Relaxed surfaces of InLi2PtPd (R3m)

Miller indices refer to the conventional cell with roughly a = 4.4 Å, c = 14.1 Å. A slab's termination, or an adsorbate's site, needn't be the most stable one. Unless it was free, the lattice is the bulk crystal's, which may come from another functional.

A (0001) slab (2 In, 4 Li, 2 Pd and 2 Pt atoms), relaxed in RPBE with the first 6 atoms held:
10
Lattice="4.4588 0 0 -2.2294 3.8615 0 0 0 22.8464" pbc="T T F"
Li 0 0 6.067
Pd 2.229 1.287 7.003
In 0 2.574 7.739
Pt 0 0 8.803
Li 2.229 1.287 9.62
Li 0 2.574 10.726
Pd 0 0 11.609
In 2.229 1.287 12.725
Pt 0 2.574 13.346
Li 0 0 14.382

A (0001) slab with O added as an adsorbate (6 In, 12 Li, 1 O, 6 Pd and 6 Pt atoms), relaxed in RPBE with the first 18 atoms held:
31
Lattice="0 7.723 0 -6.6883 3.8615 0 0 0 22.8464" pbc="T T F"
Li 0 0 5.984
Li -2.229 3.861 5.984
Li -4.459 7.723 5.984
Pt -4.459 2.574 7.009
Pt 0 2.574 7.009
Pt -2.229 6.436 7.009
In -2.229 1.287 7.639
In -4.459 5.149 7.639
In 0 5.149 7.639
Pd 0 0 8.778
Pd -2.229 3.861 8.778
Pd -4.459 7.723 8.778
Li -4.459 2.574 9.62
Li 0 2.574 9.62
Li -2.229 6.436 9.62
Li -2.229 1.287 10.726
Li -4.459 5.149 10.726
Li 0 5.149 10.726
Pt -2.257 3.853 11.575
Pt -4.431 7.714 11.575
Pt 0 7.655 11.646
In 0 2.61 12.49
In -2.263 6.389 12.663
In -4.426 10.251 12.663
Pd -4.489 5.088 13.298
Pd -2.199 8.95 13.298
Pd 0 5.27 13.418
Li -1.817 3.739 14.523
Li -4.872 7.601 14.523
O 0 3.401 14.821
Li 0 1.589 15.06

A (0001) slab with O added as an adsorbate (6 In, 12 Li, 1 O, 6 Pd and 6 Pt atoms), relaxed in RPBE with the first 18 atoms held:
31
Lattice="0 7.723 0 -6.6883 3.8615 0 0 0 22.8464" pbc="T T F"
Li 0 0 5.984
Li -2.229 3.861 5.984
Li -4.459 7.723 5.984
Pt -4.459 2.574 7.009
Pt 0 2.574 7.009
Pt -2.229 6.436 7.009
In -2.229 1.287 7.639
In -4.459 5.149 7.639
In 0 5.149 7.639
Pd 0 0 8.778
Pd -2.229 3.861 8.778
Pd -4.459 7.723 8.778
Li -4.459 2.574 9.62
Li 0 2.574 9.62
Li -2.229 6.436 9.62
Li -2.229 1.287 10.726
Li -4.459 5.149 10.726
Li 0 5.149 10.726
Pt -6.652 3.895 11.581
Pt -2.206 3.852 11.591
Pt -4.47 7.686 11.586
In -2.184 6.45 12.551
In -4.442 10.262 12.564
In -0.04 2.595 12.711
Pd -4.48 5.167 13.25
Pd -6.672 9.05 13.398
Pd -2.259 8.975 13.414
Li -2.49 4.033 14.682
Li -3.748 6.632 15.247
Li -5.369 3.87 15.286
O -3.904 4.868 15.452

A (0001) slab with O added as an adsorbate (6 In, 12 Li, 1 O, 6 Pd and 6 Pt atoms), relaxed in RPBE with the first 18 atoms held:
31
Lattice="0 7.723 0 -6.6883 3.8615 0 0 0 22.8464" pbc="T T F"
Li 0 0 5.984
Li -2.229 3.861 5.984
Li -4.459 7.723 5.984
Pt -4.459 2.574 7.009
Pt 0 2.574 7.009
Pt -2.229 6.436 7.009
In -2.229 1.287 7.639
In -4.459 5.149 7.639
In 0 5.149 7.639
Pd 0 0 8.778
Pd -2.229 3.861 8.778
Pd -4.459 7.723 8.778
Li -4.459 2.574 9.62
Li 0 2.574 9.62
Li -2.229 6.436 9.62
Li -2.229 1.287 10.726
Li -4.459 5.149 10.726
Li 0 5.149 10.726
Pt -6.667 3.874 11.593
Pt -2.251 3.874 11.593
Pt -4.459 7.698 11.593
In -0.048 2.602 12.621
In -2.181 6.464 12.621
In -4.459 10.242 12.621
Pd -4.459 5.149 13.183
Pd -2.229 1.287 13.429
Pd 0 5.149 13.429
Li -5.981 4.27 15.061
Li -2.936 4.27 15.061
Li -4.459 6.907 15.061
O -4.459 5.149 15.469

A (0001) slab (6 In, 12 Li, 6 Pd and 6 Pt atoms), relaxed in RPBE with the first 18 atoms held:
30
Lattice="0 7.723 0 -6.6883 3.8615 0 0 0 22.8464" pbc="T T F"
Li 0 0 5.984
Li -2.229 3.861 5.984
Li -4.459 7.723 5.984
Pt -4.459 2.574 7.009
Pt 0 2.574 7.009
Pt -2.229 6.436 7.009
In -2.229 1.287 7.639
In -4.459 5.149 7.639
In 0 5.149 7.639
Pd 0 0 8.778
Pd -2.229 3.861 8.778
Pd -4.459 7.723 8.778
Li -4.459 2.574 9.62
Li 0 2.574 9.62
Li -2.229 6.436 9.62
Li -2.229 1.287 10.726
Li -4.459 5.149 10.726
Li 0 5.149 10.726
Pt -2.232 3.856 11.636
Pt -4.457 7.717 11.636
Pt 0 7.717 11.64
In 0 2.573 12.652
In -2.227 6.428 12.658
In -4.461 10.289 12.658
Pd -4.461 5.143 13.367
Pd 0 5.141 13.387
Pd -2.228 9.005 13.367
Li 0 0.008 14.346
Li -2.234 3.853 14.351
Li -4.454 7.714 14.351

A (0001) slab with CO added as an adsorbate (1 C, 6 In, 12 Li, 1 O, 6 Pd and 6 Pt atoms), relaxed in RPBE with the first 18 atoms held:
32
Lattice="0 7.723 0 -6.6883 3.8615 0 0 0 22.8464" pbc="T T F"
Li 0 0 6.067
Li -2.229 3.861 6.067
Li -4.459 7.723 6.067
Pd -2.229 1.287 7.003
Pd -4.459 5.149 7.003
Pd 0 5.149 7.003
In -4.459 2.574 7.739
In 0 2.574 7.739
In -2.229 6.436 7.739
Pt 0 0 8.803
Pt -2.229 3.861 8.803
Pt -4.459 7.723 8.803
Li -2.229 1.287 9.62
Li -4.459 5.149 9.62
Li 0 5.149 9.62
Li -4.459 2.574 10.726
Li 0 2.574 10.726
Li -2.229 6.436 10.726
Pd -6.681 3.859 11.642
Pd -2.241 3.855 11.643
Pd -4.458 7.73 11.642
In -4.46 5.088 12.695
In -6.636 9.04 12.686
In -2.283 9.039 12.694
Pt -0.001 2.575 13.304
Pt -2.229 6.434 13.304
Pt -4.462 10.295 13.843
Li -2.113 3.928 14.444
Li -4.462 7.59 14.445
Li -0.117 7.786 14.445
C -4.462 10.293 15.707
O -4.461 10.294 16.883

A (0001) slab with CO added as an adsorbate (1 C, 6 In, 12 Li, 1 O, 6 Pd and 6 Pt atoms), relaxed in RPBE with the first 18 atoms held:
32
Lattice="0 7.723 0 -6.6883 3.8615 0 0 0 22.8464" pbc="T T F"
Li 0 0 5.984
Li -2.229 3.861 5.984
Li -4.459 7.723 5.984
Pt -4.459 2.574 7.009
Pt 0 2.574 7.009
Pt -2.229 6.436 7.009
In -2.229 1.287 7.639
In -4.459 5.149 7.639
In 0 5.149 7.639
Pd 0 0 8.778
Pd -2.229 3.861 8.778
Pd -4.459 7.723 8.778
Li -4.459 2.574 9.62
Li 0 2.574 9.62
Li -2.229 6.436 9.62
Li -2.229 1.287 10.726
Li -4.459 5.149 10.726
Li 0 5.149 10.726
Pt -2.222 3.858 11.618
Pt -4.459 7.731 11.618
Pt -0.007 7.719 11.618
In -4.459 2.64 12.628
In -6.631 6.403 12.628
In -2.287 6.403 12.629
Pd -2.229 1.288 13.297
Pd 0 5.149 13.297
Pd -4.459 5.148 13.879
Li -2.141 3.81 14.366
Li -0.088 7.672 14.366
Li -4.459 7.825 14.365
C -4.461 5.151 15.783
O -4.462 5.152 16.953

A (0001) slab (6 In, 12 Li, 6 Pd and 6 Pt atoms), relaxed in RPBE with the first 18 atoms held:
30
Lattice="0 7.723 0 -6.6883 3.8615 0 0 0 22.8464" pbc="T T F"
Li 0 0 6.067
Li -2.229 3.861 6.067
Li -4.459 7.723 6.067
Pd -2.229 1.287 7.003
Pd -4.459 5.149 7.003
Pd 0 5.149 7.003
In -4.459 2.574 7.739
In 0 2.574 7.739
In -2.229 6.436 7.739
Pt 0 0 8.803
Pt -2.229 3.861 8.803
Pt -4.459 7.723 8.803
Li -2.229 1.287 9.62
Li -4.459 5.149 9.62
Li 0 5.149 9.62
Li -4.459 2.574 10.726
Li 0 2.574 10.726
Li -2.229 6.436 10.726
Pd -2.228 3.862 11.645
Pd -4.461 7.718 11.645
Pd -0.004 7.724 11.645
In -4.46 5.139 12.745
In -6.683 9.013 12.745
In -2.239 9.013 12.744
Pt -0.002 2.573 13.346
Pt -2.231 6.435 13.346
Pt -4.461 10.296 13.389
Li -2.229 3.861 14.414
Li -4.46 7.719 14.414
Li -0.004 7.722 14.414
